Relaxed crystal structures

MnCrSe2 (P-3m1), relaxed in PBE:
{"group": "P-3m1", "cell": {"a": 3.738, "c": 6.071}, "sites": [["Mn", "1a", 0, 0, 0], ["Cr", "1b", 0, 0, 0.5], ["Se", "2d", "1/3", "2/3", 0.2597]]}

Mn3V2S8 (P-3m1), relaxed in PBE:
{"group": "P-3m1", "cell": {"a": 6.68, "c": 5.622}, "sites": [["V", "1a", 0, 0, 0], ["Mn", "3e", 0.5, 0, 0], ["V", "1b", 0, 0, 0.5], ["S", "6i", 0.1701, 0.8299, 0.2467], ["S", "2d", "1/3", "2/3", 0.7756]]}

Mn5S8 (P-3m1), relaxed in r2SCAN:
{"group": "P-3m1", "cell": {"a": 6.935, "c": 5.892}, "sites": [["Mn", "1a", 0, 0, 0], ["Mn", "3e", 0.5, 0, 0], ["Mn", "1b", 0, 0, 0.5], ["S", "6i", 0.1591, 0.8409, 0.2312], ["S", "2d", "1/3", "2/3", 0.7905]]}
